Relaxed structures from a DFT study of gaseous InH(NH2); name: amidohydridoindium

They can include metastable forms and fragments. An ion may have rearranged or come apart. Learned potentials proposed many of the starting structures.

The neutral form of InH(NH2) (3 H, 1 In and 1 N atoms, doublet), relaxed in ωB97X-D3(BJ):
5
pbc="F F F"
In 0.997 -0.343 -0.784
H 0.189 -1.124 -2.127
N -0.191 0.456 0.648
H -1.163 0.199 0.743
H 0.168 0.812 1.52
